Relaxed structures: Fd-3m Ge(100) on I41/amd In2S3(001)

4 cells of Ge(100) on 1 of In2S3(001), with [01-1] along [010]; the film is strained by −4.5% and −4.5% in the plane and +4.0% along its normal. The learned potential PET-MAD placed the film on the substrate, for up to three pairs of terminations. DFT then relaxed up to 6 Å on each side of the interface, with the rest of the substrate held and the rest of the film rigid, and the same atoms of each slab alone.

The interface (Ge64H8In24S36), relaxed in r2SCAN+rVV10:
132
Lattice="7.6427 0 0 0 7.6427 0 0 0 60.48" pbc="T T F"
S 2.119 3.824 6.536
S 5.523 3.818 6.539
S 5.576 0 6.975
S 2.061 7.64 6.974
In 3.817 1.911 7.101
In 3.82 5.731 7.098
In -0.001 3.821 7.867
In 1.831 0 9.513
In 5.814 0.002 9.513
S 0.002 1.899 9.519
S 7.642 5.744 9.517
S 3.823 1.803 9.625
S 3.821 5.841 9.624
In 3.821 3.821 11.004
S 1.841 0 12.073
S 5.802 0 12.073
In 0 1.763 12.205
In 0 5.88 12.205
S 1.741 3.821 12.348
S 5.902 3.821 12.348
S 0 2.08 14.826
S 0 5.562 14.826
In 2.058 3.821 14.969
In 5.584 3.821 14.969
S 3.821 1.98 15.101
S 3.821 5.662 15.101
In 0 0 16.17
In 3.821 1.911 17.648
S 1.961 3.821 17.618
S 5.682 3.821 17.618
In 3.821 5.732 17.648
S 1.961 0 17.677
S 5.682 0 17.677
In 0 3.821 19.126
S 3.821 1.841 20.195
S 3.821 5.802 20.195
In 2.058 0 20.327
In 5.584 0 20.327
S 0 1.741 20.47
S 0 5.902 20.47
S 1.741 0 22.948
S 5.902 0 22.948
In 0 2.058 23.091
In 0 5.584 23.091
S 1.841 3.821 23.223
S 5.802 3.821 23.223
In 3.848 0.006 24.384
S 7.588 1.914 25.725
In 1.901 3.827 25.702
In 5.812 3.825 25.701
S 7.586 5.736 25.726
S 3.893 1.99 25.975
S 3.893 5.662 25.973
In 7.34 0.01 27.526
S 1.793 3.829 28.143
S 1.85 0.011 28.721
In 3.423 1.96 28.688
In 3.42 5.704 28.681
S 6.109 1.977 28.81
S 6.109 5.698 28.808
Ge 6.683 2.566 30.967
Ge 6.684 5.112 30.966
Ge 3.073 2.593 31.185
Ge 3.073 5.08 31.181
Ge 1.042 1.969 32.286
Ge 1.043 5.707 32.284
Ge 4.916 1.997 32.541
Ge 4.915 5.68 32.538
Ge 1.037 0.016 33.749
Ge 4.912 0.017 33.886
Ge 0.991 3.839 33.859
Ge 4.928 3.84 34.065
Ge 2.946 0.018 35.305
Ge 6.827 0.018 35.337
Ge 2.916 3.839 35.358
Ge 6.841 3.839 35.436
Ge 2.972 1.929 36.828
Ge 6.793 1.929 36.828
Ge 2.972 5.75 36.828
Ge 6.793 5.75 36.828
Ge 1.061 1.929 38.299
Ge 4.883 1.929 38.299
Ge 1.061 5.75 38.299
Ge 4.883 5.75 38.299
Ge 1.061 0.018 39.77
Ge 4.883 0.018 39.77
Ge 1.061 3.839 39.77
Ge 4.883 3.839 39.77
Ge 2.972 0.018 41.241
Ge 6.793 0.018 41.241
Ge 2.972 3.839 41.241
Ge 6.793 3.839 41.241
Ge 2.972 1.929 42.712
Ge 6.793 1.929 42.712
Ge 2.972 5.75 42.712
Ge 6.793 5.75 42.712
Ge 1.061 1.929 44.183
Ge 4.883 1.929 44.183
Ge 1.061 5.75 44.183
Ge 4.883 5.75 44.183
Ge 1.061 0.018 45.654
Ge 4.883 0.018 45.654
Ge 1.061 3.839 45.654
Ge 4.883 3.839 45.654
Ge 2.972 0.018 47.125
Ge 6.793 0.018 47.125
Ge 2.972 3.839 47.125
Ge 6.793 3.839 47.125
Ge 2.977 1.928 48.594
Ge 6.798 1.928 48.594
Ge 2.977 5.75 48.594
Ge 6.798 5.75 48.594
Ge 1.067 1.927 50.061
Ge 4.888 1.927 50.061
Ge 1.067 5.748 50.061
Ge 4.888 5.748 50.061
Ge 1.069 0.016 51.522
Ge 4.891 0.016 51.522
Ge 1.069 3.837 51.522
Ge 4.891 3.837 51.522
Ge 2.982 0.036 52.958
Ge 6.803 0.036 52.958
Ge 2.982 3.857 52.958
Ge 6.803 3.857 52.958
H 2.974 1.22 53.897
H 6.795 1.22 53.897
H 2.977 2.702 53.934
H 6.798 2.702 53.934
H 2.974 5.041 53.897
H 6.795 5.041 53.897
H 2.977 6.524 53.934
H 6.798 6.524 53.934

The strained slab of Fd-3m Ge(100) alone (Ge64H8), relaxed in r2SCAN+rVV10:
72
Lattice="7.6427 0 0 0 7.6427 0 0 0 38.4" pbc="T T F"
Ge 2.959 2.429 7.588
Ge 6.78 5.261 7.587
Ge 6.78 2.9 8.454
Ge 2.959 4.79 8.456
Ge 1.195 1.98 9.29
Ge 4.722 1.98 9.29
Ge 0.9 5.71 9.29
Ge 5.018 5.71 9.29
Ge 1.047 0.024 10.727
Ge 4.868 0.023 10.727
Ge 1.046 3.845 10.885
Ge 4.867 3.845 10.885
Ge 2.957 0.011 12.237
Ge 6.779 0.035 12.237
Ge 2.957 3.844 12.33
Ge 6.778 3.845 12.329
Ge 2.956 1.933 13.754
Ge 6.777 1.933 13.754
Ge 2.956 5.755 13.754
Ge 6.777 5.755 13.754
Ge 1.045 1.933 15.224
Ge 4.867 1.933 15.224
Ge 1.045 5.755 15.224
Ge 4.867 5.755 15.224
Ge 1.045 0.023 16.695
Ge 4.867 0.023 16.695
Ge 1.045 3.844 16.695
Ge 4.867 3.844 16.695
Ge 2.956 0.023 18.166
Ge 6.777 0.023 18.166
Ge 2.956 3.844 18.166
Ge 6.777 3.844 18.166
Ge 2.956 1.933 19.637
Ge 6.777 1.933 19.637
Ge 2.956 5.755 19.637
Ge 6.777 5.755 19.637
Ge 1.045 1.933 21.108
Ge 4.867 1.933 21.108
Ge 1.045 5.755 21.108
Ge 4.867 5.755 21.108
Ge 1.045 0.023 22.579
Ge 4.867 0.023 22.579
Ge 1.045 3.844 22.579
Ge 4.867 3.844 22.579
Ge 2.956 0.023 24.05
Ge 6.777 0.023 24.05
Ge 2.956 3.844 24.05
Ge 6.777 3.844 24.05
Ge 2.961 1.933 25.519
Ge 6.782 1.933 25.519
Ge 2.961 5.755 25.519
Ge 6.782 5.755 25.519
Ge 1.051 1.932 26.986
Ge 4.872 1.932 26.986
Ge 1.051 5.753 26.986
Ge 4.872 5.753 26.986
Ge 1.053 0.021 28.448
Ge 4.875 0.021 28.448
Ge 1.053 3.842 28.448
Ge 4.875 3.842 28.448
Ge 2.966 0.041 29.883
Ge 6.787 0.041 29.883
Ge 2.966 3.862 29.883
Ge 6.787 3.862 29.883
H 2.958 1.225 30.822
H 6.779 1.225 30.822
H 2.958 5.046 30.822
H 6.779 5.046 30.822
H 2.961 2.707 30.859
H 6.782 2.707 30.859
H 2.961 6.528 30.859
H 6.782 6.528 30.859
